Relaxed structures: I41/a BaMoO4(001) on Pm-3m BaSnO3(100)

1 cell of BaMoO4(001) on 2 of BaSnO3(100), with [010] along [011]; the film is strained by +4.3% and +4.3% in the plane and −5.0% along its normal. The learned potential PET-MAD placed the film on the substrate, for up to three pairs of terminations. DFT then relaxed up to 6 Å on each side of the interface, with the rest of the substrate held and the rest of the film rigid, and the same atoms of each slab alone.

The interface (16 Ba, 6 Mo, 54 O and 10 Sn atoms), relaxed in r2SCAN+rVV10:
86
Lattice="4.1233 4.1233 0 -4.1233 4.1233 0 0 0 51.2" pbc="T T F"
O 2.059 2.06 6.859
O 2.059 6.183 6.859
Ba -4.122 4.122 6.983
Ba 0.001 4.122 6.983
O 0 2.06 8.919
O -2.061 4.122 8.919
O 2.062 4.122 8.919
Sn -2.063 6.183 8.898
O 0 6.183 8.919
Sn 2.061 6.183 8.898
O -2.063 2.062 10.969
O 2.061 2.062 10.969
Ba -0.003 4.12 10.998
Ba 4.121 4.12 10.998
Sn -2.062 2.062 13.032
O 0 2.062 13.032
Sn 2.062 2.062 13.032
O -2.062 4.123 13.032
O 2.062 4.123 13.032
O 0 6.185 13.032
Ba 0 0 15.094
O -2.062 2.062 15.094
O 2.062 2.062 15.094
Ba 0 4.123 15.094
Sn -2.062 2.062 17.155
O 0 2.062 17.155
Sn 2.062 2.062 17.155
O -2.062 4.123 17.155
O 2.062 4.123 17.155
O 0 6.185 17.155
Ba 0 0 19.217
O -2.062 2.062 19.217
O 2.062 2.062 19.217
Ba 0 4.123 19.217
O 2.058 4.123 21.247
O 0.001 6.188 21.188
O -2.057 4.123 21.303
Sn -2.049 6.189 21.273
Sn 2.05 6.181 21.273
O 0.001 2.059 21.355
Ba -0.002 4.128 23.349
O 1.884 6.127 23.334
O -1.882 6.242 23.334
Ba 0.002 8.243 23.35
O 0.002 2.071 25.071
O -2.073 4.122 25.247
Sn -2.021 2.063 25.356
Sn 2.025 2.055 25.355
O 2.087 4.121 25.489
O 0.004 6.172 25.793
O 1.47 1.869 27.522
O -1.473 2.329 27.518
Ba -0.006 6.326 28.343
Mo 0.005 2.151 28.493
O 0.31 3.645 29.394
O -0.283 0.709 29.48
O -2.412 2.798 30.444
O -1.699 5.684 30.453
Mo -2.067 4.241 31.423
Ba 2.046 4.238 31.439
O -0.627 3.871 32.405
O -3.508 4.603 32.404
O 1.434 5.932 33.449
O -1.446 6.667 33.447
Ba -0.006 2.175 34.426
Mo -0.008 6.296 34.428
O -0.375 4.853 35.406
O 0.359 7.738 35.407
O 1.691 2.792 36.447
O 2.422 5.678 36.446
Ba -2.069 4.236 37.427
Mo 2.055 4.236 37.425
O 3.496 3.871 38.405
O 0.615 4.603 38.405
O 1.434 1.809 39.449
O -1.447 2.544 39.447
Mo -0.007 2.175 40.425
Ba -0.006 6.301 40.432
O -0.385 0.725 41.392
O 0.372 3.622 41.392
O -2.394 2.711 42.455
O -1.741 5.76 42.456
Mo -2.071 4.237 43.37
Ba 2.052 4.24 43.408
O -3.507 4.494 44.343
O -0.642 3.983 44.351

The strained slab of I41/a BaMoO4(001) alone (6 Ba, 6 Mo and 24 O atoms), relaxed in r2SCAN+rVV10:
36
Lattice="4.1233 4.1233 0 -4.1233 4.1233 0 0 0 30.24" pbc="T T F"
O 1.42 1.916 6.705
O -1.427 2.435 6.707
Ba -0.003 6.299 7.639
Mo -0.003 2.175 7.693
O -0.331 0.651 8.609
O 0.326 3.698 8.61
O -2.439 2.789 9.649
O -1.687 5.683 9.649
Mo -2.063 4.236 10.619
Ba 2.059 4.237 10.622
O -0.623 3.871 11.598
O -3.503 4.602 11.598
O 1.439 5.931 12.642
O -1.442 6.667 12.64
Ba -0.001 2.174 13.619
Mo -0.003 6.296 13.621
O -0.37 4.853 14.599
O 0.364 7.737 14.6
O 1.696 2.792 15.64
O 2.427 5.678 15.639
Ba -2.064 4.236 16.62
Mo 2.06 4.236 16.618
O 3.501 3.871 17.599
O 0.62 4.602 17.598
O 1.438 1.808 18.642
O -1.442 2.544 18.641
Mo -0.002 2.174 19.619
Ba -0.002 6.3 19.625
O -0.38 0.725 20.585
O 0.377 3.622 20.585
O -2.389 2.711 21.648
O -1.736 5.76 21.649
Mo -2.067 4.236 22.563
Ba 2.057 4.239 22.601
O -0.637 3.983 23.545
O -3.502 4.493 23.537

The interface (16 Ba, 6 Mo, 54 O and 10 Sn atoms), relaxed in r2SCAN+rVV10:
86
Lattice="4.1233 4.1233 0 -4.1233 4.1233 0 0 0 51.2" pbc="T T F"
O -0.001 2.059 6.887
Sn 2.06 2.06 6.906
O -2.059 4.122 6.887
O 2.064 4.122 6.887
O -0.001 6.182 6.887
Sn 2.06 6.184 6.906
Ba -0.002 4.12 8.878
O -2.062 6.184 8.932
O 2.062 6.184 8.932
Ba -0.002 8.243 8.878
O 0.001 2.061 10.988
O -2.059 4.122 10.989
O 2.064 4.122 10.989
Sn -2.061 6.183 10.994
O 0.001 6.184 10.988
Sn 2.062 6.183 10.994
Ba 0 0 13.048
O -2.062 2.062 13.048
O 2.062 2.062 13.048
Ba 0 4.123 13.048
Sn -2.062 2.062 15.11
O 0 2.062 15.11
Sn 2.062 2.062 15.11
O -2.062 4.123 15.11
O 2.062 4.123 15.11
O 0 6.185 15.11
Ba 0 0 17.172
O -2.062 2.062 17.172
O 2.062 2.062 17.172
Ba 0 4.123 17.172
Sn -2.062 2.062 19.233
O 0 2.062 19.233
Sn 2.062 2.062 19.233
O -2.062 4.123 19.233
O 2.062 4.123 19.233
O 0 6.185 19.233
O -2.042 2.096 21.289
Ba -4.121 4.124 21.27
Ba -0.002 4.119 21.27
O -2.08 6.154 21.299
O 2.065 4.136 23.27
O 0.016 6.167 23.291
O -0.014 2.028 23.372
O -2.06 4.105 23.409
Sn -2.05 6.187 23.361
Sn 2.052 6.17 23.378
Ba 0.01 4.05 25.267
Ba -0.013 8.223 25.261
O 2.131 2.213 25.352
O 1.993 6.123 25.516
O 0.44 1.531 27.53
O -0.763 4.986 27.634
Ba 1.953 5.899 28.26
Mo -2.171 5.666 28.456
O 2.375 3.188 29.042
O -2.493 4.42 29.674
O -0.516 2.372 30.356
O 0.257 5.234 30.434
Mo -0.205 3.795 31.377
Ba -0.256 7.883 31.386
O 1.229 3.396 32.36
O -1.651 4.128 32.36
O -0.833 1.334 33.404
O 0.41 6.192 33.402
Ba -2.272 5.823 34.381
Mo 1.849 5.822 34.383
O -1.908 3.139 35.362
O 1.482 4.378 35.361
O 0.155 1.08 36.401
O -0.576 6.441 36.402
Ba -0.212 3.761 37.382
Mo -0.211 7.884 37.38
O -2.894 3.396 38.361
O 2.472 4.128 38.36
O 0.41 2.069 39.403
O -0.833 5.457 39.404
Mo -2.274 5.823 40.381
Ba 1.85 5.826 40.387
O 2.229 3.147 41.347
O -2.652 4.374 41.347
O -0.537 2.236 42.41
O 0.116 5.285 42.411
Mo -0.215 3.762 43.325
Ba -0.215 7.888 43.363
O 1.215 3.508 44.307
O -1.65 4.019 44.299
